Relaxed structures from a DFT study of an extra H atom in amorphous Ta36Si14N50

They can include metastable forms, forms that only their symmetry keeps from distorting, and reference structures, such as a clean host or a free molecule. Many lattices were held, and may come from another functional. Learned potentials proposed many of the starting structures, and made any amorphous part.

A cell of the glass with one added H atom (1 H, 56 N, 16 Si and 40 Ta atoms), relaxed in r2SCAN:
113
Lattice="11.0577 0.0484 -0.0249 0.0486 11.1863 -0.1734 -0.0242 -0.1724 11.2624" pbc="T T T"
Si 7.669 10.665 0
N 4.204 6.02 0.06
N 7.969 6.044 0.13
N 10.206 1.592 0.161
N 1.915 1.353 0.296
Ta 10.26 10.553 0.337
Ta 5.979 1.58 0.387
N 1.792 4.136 0.404
Ta 9.721 7.378 0.446
H 0.498 7.631 0.39
N 3.729 8.738 0.497
N 7.321 3.118 0.845
N 1.203 9.857 0.877
Si 2.578 2.773 1.118
Ta 5.3 10.125 1.142
N 4.332 2.743 1.152
Si 8.067 4.655 1.154
N 9.689 4.026 1.541
N 6.261 8.231 1.509
Ta 4.606 7.148 1.656
Ta 8.908 1.883 1.887
N 9.949 9.015 1.926
N 3.474 10.963 1.883
Ta 5.32 4.199 2.188
Ta 2.559 8.898 2.223
Ta 7.863 9.184 2.23
Ta 1.435 0.348 2.503
N 7.116 5.212 2.513
Si 6.776 0.515 2.658
N 4.018 5.483 2.746
N 9.843 6.466 2.654
N 2.358 2.276 2.77
Si 10.229 10.731 2.798
N 1.294 7.526 2.881
Ta 4.399 1.316 3.029
Si 10.316 4.848 2.975
N 10.655 1.602 3.107
Si 10.707 7.894 3.075
N 0.693 4.41 3.825
N 7.879 8.055 3.844
N 8.115 2.527 3.877
N 5.186 3.316 3.918
Ta 2.749 6.535 3.879
Ta 7.965 6.091 4.019
Si 4.071 8.724 4.211
Ta 0.975 2.455 4.337
N 1.807 0.453 4.566
N 10.442 8.67 4.583
Ta 9.264 1.025 4.723
Si 8.913 3.789 4.834
N 4.566 0.866 5.057
Ta 6.434 2.004 5.188
Si 5 4.45 5.207
N 6.294 5.691 5.161
Ta 0.441 10.353 5.159
N 7.356 0.055 5.293
Ta 8.445 9.385 5.351
N 3.73 5.5 5.517
N 10.224 2.827 5.611
N 1.397 6.523 5.557
Ta 5.511 10.499 5.875
Ta 0.543 4.535 6.04
N 6.555 8.673 5.974
Ta 5.25 7.207 6.075
N 9.743 10.993 6.148
N 1.808 2.73 6.23
Ta 10.937 7.747 6.321
Ta 2.679 0.879 6.379
N 5.367 3.414 6.536
Ta 7.282 4.498 6.744
Si 2.667 6.163 6.67
N 7.867 2.575 7.022
Si 9.527 5.672 6.989
N 1.301 10.886 7.05
N 9.175 8.451 7.065
N 3.981 10.499 7.148
Ta 7.95 0.587 7.382
N 3.547 7.449 7.364
Ta 2.506 9.182 7.533
N 1.814 5.076 7.628
Ta 9.761 3.106 7.877
Ta 10.495 10.179 7.947
Ta 7.361 8.752 7.951
N 6.478 10.613 7.959
N 3.567 1.794 8.135
N 0.666 8.157 8.133
Ta 1.985 3.182 8.287
Si 6.266 6.434 8.37
Ta 5.108 3.379 8.564
N 9.402 0.831 8.7
Ta 4.857 0.426 8.943
N 6.539 4.765 8.911
Ta 0.345 5.946 8.855
N 0.504 2.348 9.324
Ta 8.559 5.389 9.337
N 5.689 7.821 9.33
N 3.494 4.08 9.432
N 6.111 1.929 9.521
N 2.783 9.241 9.45
N 0.53 10.62 9.845
N 8.951 3.467 9.864
Si 9.122 8.849 9.864
N 2.018 6.522 10.059
Ta 3.839 7.544 10.086
Ta 0.844 8.51 10.175
Ta 8.356 1.647 10.332
Si 0.528 1.07 10.461
N 10.399 5.633 10.562
Si 2.767 5.044 10.686
N 4.637 -0.069 10.823
Ta 10.862 3.769 10.799
Ta 7.1 7.664 10.883
Ta 2.72 10.472 11.069

A cell of the glass with one added H atom (1 H, 56 N, 16 Si and 40 Ta atoms), relaxed in r2SCAN:
113
Lattice="10.7636 0.2143 0.0063 0.2083 11.085 0.1058 0.0055 0.1071 11.3319" pbc="T T T"
N 0.583 8.484 0.145
N 4.631 3.733 0.159
Ta 1.292 4.866 0.203
N 0.203 1.334 0.256
Si 8.259 5.666 0.273
N 5.507 1.003 0.534
Ta 2.21 1.846 0.491
Ta 4.54 7.137 0.486
N 2.55 10.691 0.669
Ta 9.257 8.281 0.93
N 9.229 10.419 0.871
Ta 0.542 10.383 0.955
H 9.42 3.153 1.369
Si 8.11 2.215 1.589
N 1.295 3.373 1.603
Si 4.621 4.229 1.802
Si 10.034 5.985 1.769
Ta 6.247 9.001 1.79
N 5.336 5.786 1.893
N 3.129 7.955 1.874
N 3.363 1.639 2.205
Ta 1.076 7.615 2.176
Si 2.924 9.738 2.202
N 4.634 10.168 2.162
Ta 5.408 0.807 2.546
Ta 10.608 2.204 2.474
Ta 7.254 6.427 2.482
N 8.069 8.518 2.677
Ta 8.919 10.949 2.828
N 5.439 3.099 2.885
N 3.347 4.702 2.944
Si 7.086 3.64 3.003
Ta 1.205 4.68 3.215
Ta 3.956 6.698 3.251
Si 2.208 1.112 3.388
Ta 0.912 10.222 3.832
N 10.072 3.721 3.915
N 5.769 7.689 3.892
Ta 9.613 7.81 3.926
N 10.121 0.909 4.022
N 7.102 0.476 4.078
N 1.802 2.695 4.229
Ta 3.806 3.105 4.285
N 8.382 6.198 4.314
Ta 7.126 9.365 4.45
Si 8.62 4.494 4.516
N 4.413 1.139 4.565
N 9.337 9.722 4.565
Ta 8.603 1.958 4.879
Ta 1.57 7.357 5.028
N 1.556 5.284 5.197
N 3.616 6.989 5.274
Si 5.063 7.895 5.536
N 1.846 9.425 5.528
N 5.292 9.666 5.614
Ta 0.436 3.686 5.744
N 4.282 4.093 5.845
Ta 3.412 10.891 5.846
Ta 6.09 0.527 5.908
N 10.47 7.58 5.888
N 7.012 2.333 6.361
Ta 8.799 6.259 6.424
N 10.007 2.221 6.505
Ta 9.351 9.443 6.536
N 1.959 0.985 6.637
N 7.125 5.015 6.64
Ta 2.874 5.477 6.815
N 8.136 11.01 7.12
Ta 5.708 3.678 7.162
N 5.471 7.413 7.171
Ta 6.828 9.094 7.208
Si 0.369 0.938 7.258
N 4.455 0.891 7.304
N 10.171 5.026 7.314
Si 1.604 9.322 7.298
Ta 8.527 3.481 7.439
N 2.022 3.594 7.359
N 10.918 10.566 7.547
N 3.274 9.56 7.578
Ta 0.47 6.663 7.835
Si 7.99 1.061 8.347
Ta 2.927 1.926 8.278
Ta 6.592 6.156 8.304
Si 8.625 7.734 8.541
N 2.987 6.54 8.582
Si 5.472 10.88 8.587
N 4.4 3.331 8.721
N 1.066 8.454 8.719
Ta 4.378 8.457 8.713
N 0.824 1.565 8.816
Ta 0.679 4.025 8.812
N 6.991 3.921 9.036
N 6.475 0.854 9.251
N 9.657 3.347 9.522
N 9.116 0.538 9.64
Ta 4.029 5.141 9.75
Ta 10.401 9.765 9.658
N 0.57 5.864 9.796
Si 10.319 1.767 10.001
N 5.482 6.563 10.035
N 8.935 8.593 10.148
N 3.566 1.336 10.187
Ta 5.488 2.534 10.344
N 1.996 3.532 10.318
Si 8.183 3.848 10.306
Ta 1.914 7.498 10.315
Ta 7.022 7.883 10.6
N 3.598 8.714 10.564
N 6.336 9.809 11.143
Ta 4.404 10.68 11.122
Ta 7.366 0.279 11.238
N 7.566 2.529 11.242
N 2.979 5.99 11.374

A cell of the glass with one added H atom (1 H, 56 N, 16 Si and 40 Ta atoms), relaxed in r2SCAN:
113
Lattice="10.7636 0.2143 0.0063 0.2083 11.085 0.1058 0.0055 0.1071 11.3319" pbc="T T T"
N 2.944 5.876 0.078
N 0.588 8.466 0.128
N 0.214 1.311 0.247
N 4.618 3.72 0.183
Ta 1.231 4.875 0.227
Si 8.278 5.683 0.246
N 5.504 0.999 0.538
Ta 2.217 1.856 0.503
Ta 4.542 7.103 0.489
N 2.554 10.682 0.668
Ta 9.267 8.257 0.924
Ta 0.551 10.362 0.943
N 9.214 10.39 0.884
H 9.424 3.142 1.349
Si 8.089 2.248 1.607
N 1.275 3.357 1.603
Si 4.638 4.221 1.827
Ta 6.244 9.005 1.772
N 5.34 5.787 1.906
Si 9.961 5.948 1.881
N 3.148 7.961 1.914
Ta 1.062 7.593 2.148
N 4.645 10.176 2.139
N 3.372 1.647 2.215
Si 2.935 9.735 2.205
Ta 10.615 2.113 2.401
Ta 7.28 6.393 2.5
Ta 5.416 0.813 2.557
N 8.059 8.517 2.656
Ta 8.906 10.954 2.826
N 5.463 3.112 2.917
N 3.342 4.689 2.951
Si 7.135 3.62 3.151
Ta 1.181 4.655 3.253
Ta 3.946 6.692 3.263
Si 2.216 1.126 3.403
N 10.04 3.522 3.826
N 5.723 7.74 3.847
Ta 0.917 10.218 3.833
Ta 9.627 7.809 3.925
N 10.105 0.882 4.026
Si 8.984 4.899 4.018
N 7.108 0.49 4.064
N 1.826 2.693 4.259
Ta 3.807 3.119 4.303
N 8.115 6.417 4.435
Ta 7.125 9.364 4.434
N 4.42 1.141 4.567
N 9.334 9.704 4.553
Ta 8.669 2.085 4.826
Ta 1.571 7.359 5.032
N 1.628 5.278 5.2
N 3.614 7.017 5.269
Si 5.059 7.919 5.52
N 1.852 9.425 5.527
N 5.293 9.683 5.627
Ta 0.332 3.743 5.706
Ta 3.434 10.899 5.84
Ta 6.132 0.53 5.891
N 4.314 4.103 5.871
N 10.452 7.573 5.896
N 7.088 2.356 6.302
Ta 8.772 6.188 6.349
N 10.026 2.236 6.5
Ta 9.347 9.47 6.534
N 1.979 0.975 6.65
N 7.166 4.973 6.719
Ta 2.863 5.427 6.799
Ta 5.727 3.644 7.183
N 5.45 7.409 7.162
Ta 6.818 9.087 7.199
N 8.132 10.982 7.166
Si 0.382 0.949 7.252
N 4.49 0.914 7.299
N 10.133 4.983 7.314
Si 1.611 9.334 7.295
N 1.995 3.59 7.354
Ta 8.524 3.444 7.509
N 10.925 10.575 7.549
N 3.28 9.566 7.581
Ta 0.439 6.665 7.833
Ta 2.933 1.928 8.274
Ta 6.558 6.161 8.299
Si 7.998 1.034 8.379
Si 8.627 7.702 8.507
N 2.958 6.495 8.587
Si 5.478 10.883 8.582
N 4.389 3.342 8.734
N 1.071 8.438 8.7
Ta 4.382 8.472 8.716
N 0.825 1.575 8.815
Ta 0.67 4.011 8.813
N 6.974 3.892 9.069
N 6.472 0.852 9.262
N 9.65 3.336 9.549
N 9.122 0.524 9.665
Ta 10.413 9.747 9.665
Ta 3.99 5.135 9.779
N 0.531 5.849 9.796
Si 10.323 1.756 10.002
N 5.467 6.559 10.038
N 8.925 8.595 10.123
N 3.563 1.335 10.183
N 1.982 3.56 10.334
Si 8.176 3.841 10.335
Ta 1.929 7.479 10.305
Ta 5.481 2.533 10.36
Ta 7.024 7.882 10.582
N 3.594 8.711 10.57
N 6.353 9.813 11.136
Ta 4.398 10.68 11.117
Ta 7.37 0.284 11.252
N 7.546 2.53 11.265

A cell of the glass after its guest was taken out (56 N, 16 Si and 40 Ta atoms), relaxed in r2SCAN:
112
Lattice="10.7636 0.2143 0.0063 0.2083 11.085 0.1058 0.0055 0.1071 11.3319" pbc="T T T"
N 2.936 5.877 0.096
N 0.596 8.48 0.129
N 0.218 1.321 0.227
N 4.612 3.717 0.185
Ta 1.214 4.878 0.242
Si 8.276 5.678 0.244
N 5.502 1.003 0.536
Ta 2.224 1.849 0.502
Ta 4.542 7.118 0.486
N 2.577 10.686 0.695
Ta 9.275 8.257 0.915
Ta 0.555 10.378 0.95
N 9.224 10.382 0.863
Si 8.169 2.263 1.573
N 1.266 3.343 1.615
Si 4.633 4.228 1.825
Ta 6.237 9 1.787
N 5.338 5.791 1.901
Si 9.957 5.941 1.882
N 3.16 7.985 1.931
Ta 1.073 7.588 2.133
N 3.363 1.66 2.233
Si 2.954 9.755 2.235
N 4.675 10.207 2.207
Ta 10.571 2.156 2.363
Ta 7.274 6.4 2.491
Ta 5.433 0.857 2.56
N 8.063 8.536 2.651
Ta 8.885 10.886 2.824
N 5.468 3.12 2.906
N 3.342 4.692 2.954
Si 7.152 3.603 3.101
Ta 1.185 4.657 3.252
Ta 3.948 6.692 3.265
Si 2.173 1.157 3.407
N 10.052 3.533 3.826
Ta 0.883 10.222 3.834
N 5.724 7.733 3.857
Ta 9.633 7.807 3.916
N 10.094 0.909 3.993
Si 8.956 4.88 4.015
N 7.103 0.451 4.074
N 1.848 2.709 4.294
Ta 3.815 3.123 4.311
N 8.112 6.411 4.425
Ta 7.134 9.333 4.461
N 4.437 1.152 4.579
N 9.367 9.707 4.553
Ta 8.656 2.059 4.822
Ta 1.57 7.364 5.03
N 1.614 5.281 5.201
N 3.613 7.005 5.274
Si 5.054 7.911 5.53
N 1.858 9.423 5.519
N 5.293 9.674 5.629
Ta 0.321 3.739 5.7
Ta 3.435 10.904 5.831
Ta 6.129 0.52 5.901
N 4.316 4.116 5.877
N 10.452 7.563 5.888
N 7.083 2.344 6.314
Ta 8.768 6.182 6.338
N 10.021 2.234 6.49
Ta 9.353 9.458 6.536
N 1.98 0.973 6.647
N 7.17 4.967 6.723
Ta 2.856 5.444 6.796
Si 0.38 0.947 7.242
Ta 5.717 3.642 7.183
N 5.446 7.401 7.169
Ta 6.82 9.08 7.209
N 8.136 10.971 7.168
N 4.484 0.913 7.3
N 10.13 4.98 7.305
Si 1.611 9.33 7.29
N 1.993 3.599 7.356
Ta 8.52 3.439 7.51
N 10.927 10.573 7.544
N 3.281 9.566 7.577
Ta 0.427 6.668 7.832
Ta 2.923 1.932 8.27
Ta 6.56 6.156 8.298
Si 7.996 1.029 8.377
Si 8.629 7.692 8.506
N 2.957 6.488 8.592
Si 5.472 10.882 8.581
N 4.387 3.347 8.736
N 1.071 8.438 8.702
Ta 4.377 8.471 8.714
N 0.824 1.577 8.803
Ta 0.673 4.019 8.819
N 6.978 3.888 9.069
N 6.469 0.849 9.259
N 9.649 3.335 9.534
N 9.124 0.523 9.659
Ta 10.415 9.748 9.667
Ta 3.983 5.142 9.794
N 0.525 5.852 9.799
Si 10.323 1.758 9.99
N 5.474 6.549 10.041
N 8.93 8.588 10.118
N 3.558 1.336 10.18
N 1.972 3.56 10.34
Si 8.183 3.833 10.336
Ta 1.924 7.474 10.308
Ta 5.478 2.534 10.358
Ta 7.024 7.881 10.583
N 3.591 8.71 10.569
N 6.347 9.815 11.146
Ta 4.406 10.681 11.11
N 7.554 2.512 11.248
Ta 7.371 0.285 11.252

A cell of the glass with one added H atom (1 H, 56 N, 16 Si and 40 Ta atoms), relaxed in r2SCAN:
113
Lattice="10.7636 0.2143 0.0063 0.2083 11.085 0.1058 0.0055 0.1071 11.3319" pbc="T T T"
N 2.922 5.888 0.149
N 0.574 8.516 0.148
N 4.683 3.74 0.215
Ta 1.26 4.815 0.178
Si 8.155 5.724 0.174
N 0.193 1.366 0.259
N 5.549 1.016 0.537
Ta 2.229 1.86 0.468
Ta 4.463 7.166 0.469
N 2.543 10.696 0.684
N 9.251 10.434 0.841
Ta 9.251 8.302 0.922
Ta 0.54 10.394 0.988
Si 8.239 2.187 1.543
N 1.376 3.392 1.619
Si 9.965 5.915 1.656
Ta 6.256 9.007 1.797
Si 4.779 4.223 1.857
N 5.418 5.804 1.9
N 3.092 8.001 1.999
Ta 1.039 7.526 2.124
N 3.43 1.637 2.16
Si 2.899 9.755 2.241
N 4.626 10.176 2.193
Ta 10.664 2.268 2.386
Ta 7.249 6.567 2.404
Ta 5.412 0.778 2.521
N 8.086 8.628 2.689
Ta 8.846 10.846 2.819
N 5.6 3.112 2.978
N 3.476 4.675 2.994
Ta 1.336 4.715 3.237
Ta 4.042 6.719 3.237
Si 2.273 1.094 3.338
Si 7.324 3.15 3.353
Si 8.974 4.765 3.464
Ta 0.831 10.294 3.849
N 9.967 1.073 3.911
N 5.804 7.689 3.943
Ta 9.635 7.86 3.901
N 10.37 3.863 3.979
N 6.969 0.335 4.081
N 1.992 2.674 4.189
Ta 3.981 3.107 4.308
N 8.435 6.192 4.31
Ta 7.132 9.303 4.527
N 4.332 1.093 4.572
N 9.441 9.799 4.569
Ta 1.553 7.277 5.048
Ta 8.509 1.579 5.217
N 1.583 5.177 5.234
N 3.631 6.972 5.264
H 8.494 3.389 5.47
N 1.838 9.41 5.476
Si 5.049 7.903 5.571
N 5.231 9.658 5.625
Ta 0.864 3.253 5.725
N 10.456 7.549 5.817
Ta 5.941 0.526 5.939
N 4.275 4.147 5.88
Ta 3.331 10.9 5.881
Ta 8.676 6.313 6.357
N 1.834 1.248 6.496
Ta 9.349 9.306 6.544
N 10.069 2.229 6.607
N 6.838 2.264 6.566
N 7.155 4.988 6.684
Ta 2.904 5.567 6.838
N 8.171 11.095 6.959
Ta 5.637 3.711 7.23
N 10.054 5.011 7.154
N 5.418 7.427 7.211
Si 0.367 0.871 7.314
Ta 6.787 9.121 7.271
Si 1.568 9.24 7.258
N 4.302 0.909 7.353
Ta 8.5 3.447 7.419
N 2.025 3.712 7.451
N 10.909 10.518 7.491
N 3.211 9.62 7.573
Ta 0.318 6.746 7.826
Si 7.951 1.059 8.294
Ta 6.539 6.151 8.328
Ta 2.846 1.999 8.359
Si 8.584 7.756 8.526
N 2.962 6.545 8.627
Si 5.415 10.921 8.599
N 1.081 8.481 8.745
Ta 4.324 8.485 8.732
N 4.389 3.343 8.791
Ta 0.558 4.172 8.766
N 0.866 1.395 8.877
N 6.99 3.951 9.055
N 6.467 0.854 9.238
N 9.657 3.337 9.499
N 9.097 0.534 9.596
Ta 10.36 9.742 9.615
Ta 3.954 5.155 9.809
N 0.489 5.908 9.786
Si 10.318 1.753 9.996
N 5.443 6.568 10.055
N 3.604 1.354 10.216
N 1.982 3.523 10.239
N 8.899 8.58 10.17
Si 8.193 3.86 10.307
Ta 1.841 7.451 10.333
Ta 5.507 2.551 10.381
Ta 6.956 7.944 10.544
N 3.574 8.725 10.588
Ta 4.393 10.687 11.147
Ta 7.385 0.278 11.204
N 6.308 9.833 11.162
N 7.607 2.531 11.251

A cell of the glass after its guest was taken out (56 N, 16 Si and 40 Ta atoms), relaxed in r2SCAN:
112
Lattice="10.7636 0.2143 0.0063 0.2083 11.085 0.1058 0.0055 0.1071 11.3319" pbc="T T T"
N 0.577 8.505 0.131
N 0.207 1.36 0.245
N 4.677 3.729 0.236
Ta 1.242 4.817 0.173
Si 8.18 5.716 0.182
N 2.89 5.893 0.196
N 5.55 1.01 0.531
Ta 2.241 1.863 0.465
Ta 4.446 7.151 0.47
N 2.552 10.691 0.695
N 9.257 10.425 0.826
Ta 9.258 8.29 0.918
Ta 0.55 10.383 0.983
Si 8.238 2.188 1.558
N 1.391 3.387 1.614
Si 9.97 5.911 1.684
Ta 6.278 8.998 1.773
Si 4.807 4.215 1.875
N 5.437 5.801 1.901
N 3.105 8.012 2.042
N 3.44 1.634 2.147
Ta 1.046 7.527 2.116
N 4.649 10.175 2.184
Si 2.914 9.766 2.254
Ta 10.67 2.259 2.359
Ta 7.269 6.553 2.418
Ta 5.412 0.786 2.51
N 8.093 8.625 2.694
Ta 8.849 10.831 2.798
N 5.635 3.114 3.014
N 3.493 4.668 2.999
Ta 1.34 4.703 3.232
Ta 4.056 6.707 3.239
Si 2.308 1.104 3.358
Si 7.36 3.095 3.44
Si 8.973 4.742 3.504
N 9.949 1.093 3.869
N 5.817 7.668 3.948
Ta 9.644 7.874 3.906
Ta 0.826 10.317 3.851
N 10.377 3.849 3.992
N 6.945 0.275 4.065
N 2.017 2.691 4.19
Ta 4.006 3.136 4.332
N 8.454 6.195 4.31
Ta 7.131 9.263 4.537
N 4.312 1.102 4.558
N 9.447 9.83 4.574
Ta 1.562 7.26 5.035
N 1.587 5.181 5.237
Ta 8.521 1.435 5.264
N 3.631 6.974 5.255
N 1.827 9.406 5.494
Si 5.042 7.903 5.571
N 5.198 9.655 5.606
Ta 0.872 3.26 5.707
N 10.474 7.59 5.83
Ta 5.932 0.52 5.925
N 4.299 4.157 5.903
Ta 3.327 10.904 5.862
N 6.868 2.338 6.384
Ta 8.682 6.305 6.36
N 1.825 1.259 6.483
N 10.026 2.246 6.544
Ta 9.336 9.291 6.55
N 7.161 5.002 6.688
Ta 2.92 5.558 6.848
N 8.141 11.102 6.976
N 10.051 5.006 7.148
Ta 5.686 3.692 7.25
N 5.382 7.434 7.222
Si 0.348 0.911 7.291
N 4.308 0.932 7.338
Ta 6.767 9.132 7.261
Si 1.556 9.297 7.265
N 2.031 3.718 7.443
Ta 8.49 3.478 7.454
N 10.894 10.553 7.503
N 3.197 9.665 7.596
Ta 0.317 6.72 7.829
Si 7.957 1.066 8.311
Ta 2.856 2.01 8.347
Ta 6.522 6.183 8.322
Si 8.566 7.754 8.525
N 2.932 6.529 8.635
Si 5.409 10.937 8.585
N 1.062 8.463 8.703
Ta 4.311 8.528 8.734
N 0.838 1.466 8.845
N 4.384 3.343 8.795
Ta 0.556 4.143 8.763
N 6.979 3.925 9.059
N 6.459 0.864 9.229
N 9.638 3.338 9.508
N 9.095 0.531 9.599
Ta 10.351 9.733 9.616
Ta 3.91 5.14 9.841
N 0.464 5.891 9.777
Si 10.313 1.756 9.993
N 5.432 6.554 10.062
N 3.597 1.346 10.21
N 2.002 3.541 10.233
N 8.88 8.588 10.165
Si 8.181 3.859 10.319
Ta 1.859 7.434 10.3
Ta 5.49 2.554 10.38
Ta 6.95 7.918 10.571
N 3.567 8.729 10.595
N 6.311 9.832 11.142
Ta 4.393 10.682 11.147
Ta 7.386 0.274 11.201
N 7.598 2.534 11.268

A cell of the glass after its guest was taken out (56 N, 16 Si and 40 Ta atoms), relaxed in r2SCAN:
112
Lattice="10.7636 0.2143 0.0063 0.2083 11.085 0.1058 0.0055 0.1071 11.3319" pbc="T T T"
N 4.627 3.727 0.172
Ta 1.315 4.882 0.229
N 0.574 8.538 0.182
N 0.175 1.396 0.267
Si 8.257 5.66 0.308
N 5.526 1.014 0.522
Ta 2.23 1.862 0.486
Ta 4.548 7.186 0.513
N 2.568 10.726 0.694
N 9.237 10.422 0.814
Ta 9.246 8.282 0.925
Ta 0.539 10.437 0.981
Si 8.169 2.226 1.547
N 1.333 3.395 1.625
Si 10.073 6.007 1.734
Si 4.625 4.22 1.816
Ta 6.251 9 1.783
N 5.313 5.788 1.871
N 3.112 8.025 1.852
N 3.362 1.674 2.219
Ta 1.094 7.629 2.15
Si 2.937 9.801 2.237
N 4.676 10.221 2.248
Ta 10.599 2.293 2.386
Ta 5.439 0.869 2.55
Ta 7.172 6.442 2.512
N 8.075 8.587 2.668
Ta 8.844 10.832 2.798
N 5.472 3.096 2.887
Si 7.112 3.719 2.896
N 3.393 4.706 2.989
Ta 1.272 4.747 3.224
Ta 3.93 6.711 3.246
Si 2.152 1.185 3.385
N 10.235 3.882 3.798
Ta 0.818 10.294 3.81
N 9.852 1.09 3.856
N 5.782 7.653 3.926
Ta 9.613 7.761 3.883
N 6.996 0.32 4.073
N 8.393 6.089 4.248
N 1.867 2.733 4.295
Ta 3.827 3.11 4.322
Si 8.698 4.329 4.481
Ta 7.135 9.278 4.513
N 4.38 1.123 4.573
N 9.43 9.73 4.558
Ta 1.545 7.437 5.062
N 1.574 5.282 5.188
N 3.6 6.982 5.284
Ta 8.592 1.418 5.436
N 1.836 9.48 5.452
Si 5.048 7.875 5.565
N 5.276 9.63 5.608
Ta 0.324 3.689 5.731
N 10.436 7.411 5.753
Ta 3.344 10.863 5.844
Ta 5.946 0.509 5.887
N 4.27 4.126 5.881
N 6.863 2.327 6.314
Ta 8.773 6.245 6.363
Ta 9.491 9.266 6.533
N 10.174 2.164 6.551
N 1.994 0.986 6.669
N 7.153 4.997 6.657
Ta 2.841 5.468 6.768
N 8.203 11.059 6.981
Ta 5.695 3.688 7.183
N 5.498 7.418 7.188
Ta 6.873 9.111 7.209
Si 0.454 0.854 7.34
N 4.408 0.885 7.339
Ta 8.545 3.408 7.346
N 10.159 5.08 7.291
Si 1.554 9.168 7.271
N 1.97 3.625 7.387
N 3.24 9.482 7.522
N 10.938 10.51 7.561
Ta 0.435 6.782 7.823
Si 7.989 1.061 8.31
Ta 2.903 1.953 8.316
Ta 6.601 6.144 8.317
Si 8.634 7.73 8.533
N 2.982 6.525 8.569
Si 5.468 10.882 8.573
N 4.388 3.362 8.736
Ta 4.357 8.445 8.689
Ta 0.661 4.119 8.825
N 0.888 1.455 8.894
N 1.103 8.496 8.852
N 6.966 3.961 9.063
N 6.485 0.852 9.217
N 9.668 3.338 9.466
N 9.119 0.55 9.593
Ta 10.393 9.78 9.672
Ta 4.044 5.184 9.751
N 0.571 5.902 9.821
Si 10.331 1.777 9.995
N 5.491 6.576 10.054
N 3.593 1.357 10.197
N 8.942 8.569 10.154
Ta 5.493 2.556 10.348
N 1.959 3.539 10.307
Si 8.203 3.853 10.277
Ta 1.911 7.537 10.399
N 3.608 8.73 10.546
Ta 7.022 7.898 10.598
N 6.322 9.822 11.12
Ta 4.411 10.685 11.105
Ta 7.366 0.286 11.202
N 7.596 2.52 11.212
N 3.002 5.999 11.377

A cell of the glass with one added H atom (1 H, 56 N, 16 Si and 40 Ta atoms), relaxed in r2SCAN:
113
Lattice="10.9999 0.1486 -0.1137 0.1466 11.0751 -0.1838 -0.1111 -0.1854 11.3589" pbc="T T T"
N 8.381 6.037 -0.077
Si 10.177 2.536 0.047
N 5.04 2.15 0.172
N 9.569 9.692 0.235
N 7.586 0.662 0.284
N 0.874 2.606 0.338
Si 2.109 3.829 0.309
N 4.563 5.17 0.305
N 1.479 5.416 0.338
Ta 0.509 8.818 0.551
Ta 5.828 9.102 0.677
Ta 8.66 7.86 0.781
N 2.808 0.532 1.004
Si 6.269 1.324 1.092
Ta 8.233 4.259 1.103
Ta 3.489 6.898 1.077
Ta 9.517 0.353 1.531
N 4.07 8.742 1.518
N 9.384 2.489 1.572
Ta 5.025 3.938 1.718
N 1.696 7.736 1.787
N 5.631 11.08 1.822
N 2.936 3.471 1.859
N 6.646 5.317 1.867
N 9.741 4.952 2.022
N 6.748 2.702 2.078
Ta 0.308 6.085 2.062
N 7.295 8.878 2.06
N 9.951 7.716 2.323
Ta 1.618 1.992 2.415
Ta 3.71 10.445 2.435
Si 0.56 10.48 2.84
N 8.084 0.439 2.954
Ta 6.927 7.012 2.968
Ta 10.328 3.399 3.217
N 1.891 0.243 3.425
Si 4.469 5.944 3.371
Ta 6.653 10.296 3.537
Si 7.358 1.979 3.585
Ta 2.206 7.196 3.83
Ta 2.531 4.248 3.904
N 2.975 9.086 4.026
N 5.978 8.468 4.188
N 4.654 10.88 4.233
N 1.073 2.667 4.341
Ta 10.016 7.986 4.336
N 0.098 9.66 4.335
N 8.88 2.409 4.441
Ta 9.331 0.086 4.518
N 3.809 2.471 4.567
Si 0.244 5.55 4.594
N 8.14 6.748 4.594
N 8.434 9.588 4.734
Ta 2.774 0.729 5.324
Ta 5.588 1.407 5.286
Si 6.073 4.166 5.405
Ta 4.44 8.968 5.454
Ta 1.486 9.2 5.738
H 1.145 0.012 5.762
Ta 4.078 6.044 5.794
Ta 7.355 8.17 5.868
N 2.701 7.585 6.04
Si 8.775 2.407 6.243
Ta 0.824 3.543 6.249
Ta 9.194 5.716 6.229
N 6.068 10.368 6.215
N 2.582 4.746 6.34
N 9.738 0.886 6.452
Ta 3.916 3.23 6.502
N 7.336 4.587 6.54
N 5.493 7.362 6.564
N 9.824 3.752 6.664
N 3.254 10.338 6.674
N 2.177 2.038 6.764
Ta 1.33 6.337 7.02
Ta 7.664 -0.005 7.16
Ta 9.8 8.454 7.339
N 8.037 7.06 7.485
N 0.541 9.588 7.5
Ta 6.576 2.744 7.729
N 10.468 6.59 7.686
Si 10.543 0.152 7.841
Ta 4.77 0.382 7.838
Ta 6.282 5.886 7.804
N 4.463 2.436 8.327
N 9.296 10.395 8.258
N 0.827 3.631 8.458
N 6.685 0.69 8.667
Ta 2.232 9.866 8.725
Ta 2.161 2.188 8.798
Ta 9.965 3.953 8.755
N 0.679 0.791 8.928
N 1.831 6.34 9.03
N 3.639 8.428 9.007
Si 5.098 9.361 9.184
N 4.761 5.782 9.258
Ta 8.985 6.43 9.318
N 3.035 0.504 9.665
Si 7.478 4.025 9.665
Si 3.394 6.867 9.723
Si 7.045 8.23 9.846
Ta 4.841 3.789 9.922
Si 0.621 5.856 10.221
Ta 8.477 10.521 10.158
N 2.89 3.337 10.253
N 1.312 9.299 10.339
N 9.071 3.441 10.538
N 5.04 10.247 10.695
N 10.521 7.186 10.811
N 10.015 0.713 10.882
Ta 1.066 0.257 11.065
Ta 6.215 6.033 11.111
Si 3.938 0.563 11.152
